Relaxed surfaces of NaMgH3 (Pnma)

Miller indices refer to the conventional cell with roughly a = 5.4 Å, b = 7.7 Å, c = 5.4 Å. A slab's termination, or an adsorbate's site, needn't be the most stable one. Unless it was free, the lattice is the bulk crystal's, which may come from another functional.

A (010) slab (24 H, 8 Mg and 8 Na atoms), relaxed in r2SCAN with the first 14 atoms held:
40
Lattice="5.3324 0 0 0 5.4132 0 0 0 28.4441" pbc="T T F"
H 3.765 1.122 12.796
H 4.233 3.829 12.796
Mg 0 0 13.113
Mg 2.666 2.707 13.113
H 1.099 1.584 13.43
H 1.567 4.291 13.43
Na 2.634 0.171 15.014
H 3.092 2.574 15.014
Na 0.032 2.878 15.014
H 4.906 5.28 15.014
H 1.099 1.584 16.598
H 1.567 4.291 16.598
Mg 0 0 16.915
Mg 2.666 2.707 16.915
H 2.963 2.567 7.355
H 5.036 5.274 7.355
Na 2.76 0.165 7.549
Na 5.238 2.871 7.549
H 1.06 1.62 9.053
H 1.606 4.326 9.053
Mg 0.024 0.002 9.293
Mg 2.642 2.708 9.293
H 3.756 1.111 9.589
H 4.243 3.818 9.589
H 0.407 0.128 11.209
Na 5.3 2.535 11.212
H 2.259 2.835 11.209
Na 2.699 5.242 11.212
H 3.764 1.12 17.254
H 4.235 3.826 17.254
H 0.443 0.115 18.801
H 2.224 2.822 18.801
Na 5.262 2.562 18.901
Na 2.737 5.269 18.901
H 3.882 1.237 20.484
H 4.117 3.943 20.484
Mg 2.584 2.691 20.658
Mg 0.082 5.397 20.658
H 1.175 1.492 21.053
H 1.491 4.198 21.053

A (001) slab (24 H, 8 Mg and 8 Na atoms), relaxed in r2SCAN:
40
Lattice="5.4132 0 0 0 7.6039 0 0 0 25.0167" pbc="T T F"
H 3.706 3.865 7.575
H 3.706 7.541 7.575
H 0.252 1.901 8.021
Na 2.643 1.901 8.138
Na 2.659 5.703 8.359
Mg 5.261 0.071 8.582
Mg 5.261 3.731 8.582
H 0.223 5.703 8.597
H 1.586 0.22 9.521
H 1.586 3.582 9.521
H 4.383 0.29 10.225
H 4.383 3.512 10.225
H 2.884 5.703 10.712
Mg 2.695 3.806 11.128
Mg 2.695 7.6 11.128
Na 0.186 1.901 11.247
Na 5.256 5.703 11.218
H 2.55 1.901 11.543
H 1.107 4.101 12.252
H 1.107 7.304 12.252
H 3.813 4.101 12.764
H 3.813 7.304 12.764
H 5.257 1.901 13.474
Na 2.893 1.901 13.77
Na 2.549 5.703 13.799
Mg 5.402 3.806 13.889
Mg 5.402 7.6 13.889
H 0.178 5.703 14.305
H 1.677 0.29 14.792
H 1.677 3.512 14.792
H 4.293 0.22 15.495
H 4.293 3.582 15.495
Mg 2.554 0.071 16.434
Mg 2.554 3.731 16.434
H 2.929 5.703 16.419
Na 5.365 5.703 16.658
Na 5.349 1.901 16.878
H 2.958 1.901 16.996
H 1 3.865 17.442
H 1 7.541 17.442

A (101) slab (36 H, 12 Mg and 12 Na atoms), relaxed in r2SCAN with the first 20 atoms held:
60
Lattice="7.5985 0 0 0 7.6039 0 0 0 24.8565" pbc="T T F"
H 4.175 1.901 11.209
H 5.87 4.119 11.277
H 5.87 7.287 11.277
H 0.565 5.703 11.395
Mg 0.171 0 11.606
Mg 3.971 0 11.606
Mg 0.171 3.802 11.606
Mg 3.971 3.802 11.606
H 7.376 1.901 11.816
H 2.071 0.317 11.934
H 2.071 3.485 11.934
H 3.766 5.703 12.002
Na 1.955 5.703 13.408
Na 5.799 5.703 13.362
H 4.328 0.317 13.5
H 4.328 3.485 13.5
H 7.47 4.119 13.51
H 7.47 7.287 13.51
Na 2.244 1.901 13.602
Na 5.998 1.901 13.648
H 0.149 1.901 7.377
H 2.032 3.967 7.468
H 2.032 7.438 7.468
H 4.156 5.703 7.579
Mg 0.184 0.07 7.854
Mg 0.184 3.732 7.854
Mg 3.884 3.831 7.885
Mg 3.884 7.575 7.885
H 3.792 1.901 8.009
H 0.03 5.703 8.039
H 5.83 0.119 8.075
H 5.83 3.683 8.075
Na 1.947 5.703 9.517
Na 5.785 5.703 9.515
H 0.474 0.32 9.711
Na 5.923 1.901 9.683
H 0.474 3.482 9.711
H 3.585 4.1 9.736
H 3.585 7.305 9.736
Na 2.178 1.901 9.827
H 0.462 1.901 15.079
H 2.121 4.138 15.13
H 2.121 7.268 15.13
H 4.402 5.703 15.185
Mg 4.03 0.013 15.417
Mg 0.218 3.827 15.425
Mg 4.03 3.789 15.417
Mg 0.218 7.579 15.425
H 3.614 1.901 15.57
H 5.927 0.337 15.656
H 5.927 3.465 15.656
H 7.558 5.703 15.787
Na 2.111 5.703 17.127
Na 5.689 5.703 17.115
Na 6.23 1.901 17.241
Na 2.12 1.901 17.257
H 0.456 0.267 17.365
H 0.456 3.535 17.365
H 3.866 4.04 17.359
H 3.866 7.366 17.359

A (100) slab (24 H, 8 Mg and 8 Na atoms), relaxed in r2SCAN:
40
Lattice="5.3324 0 0 0 7.6039 0 0 0 25.1847" pbc="T T F"
H 1.081 3.885 7.549
H 1.081 7.521 7.549
Na 0.154 1.901 8.277
Na 0.011 5.703 8.339
H 3.102 5.703 8.327
H 2.494 1.901 8.722
Mg 2.557 3.868 8.667
Mg 2.557 7.538 8.667
H 4.295 0.218 9.499
H 4.295 3.584 9.499
H 1.632 4.103 10.277
H 1.632 7.303 10.277
H 4.887 5.703 11.138
Na 2.63 1.901 11.154
Mg 5.283 3.83 11.184
Mg 5.283 7.576 11.184
H 0.326 1.901 11.299
Na 2.606 5.703 11.547
H 3.711 0.272 12.329
H 3.711 3.53 12.329
H 1.045 4.074 12.856
H 1.045 7.332 12.856
Na 5.272 1.901 13.638
H 2.992 5.703 13.886
Mg 2.617 0.028 14
H 2.221 1.901 14.047
Mg 2.617 3.774 14
Na 5.297 5.703 14.031
H 4.298 0.301 14.907
H 4.298 3.501 14.907
H 1.629 4.02 15.685
H 1.629 7.386 15.685
Mg 5.224 0.066 16.517
Mg 5.224 3.736 16.517
H 5.16 5.703 16.462
Na 2.677 1.901 16.846
H 0.436 1.901 16.858
Na 2.82 5.703 16.908
H 3.747 0.083 17.636
H 3.747 3.719 17.636
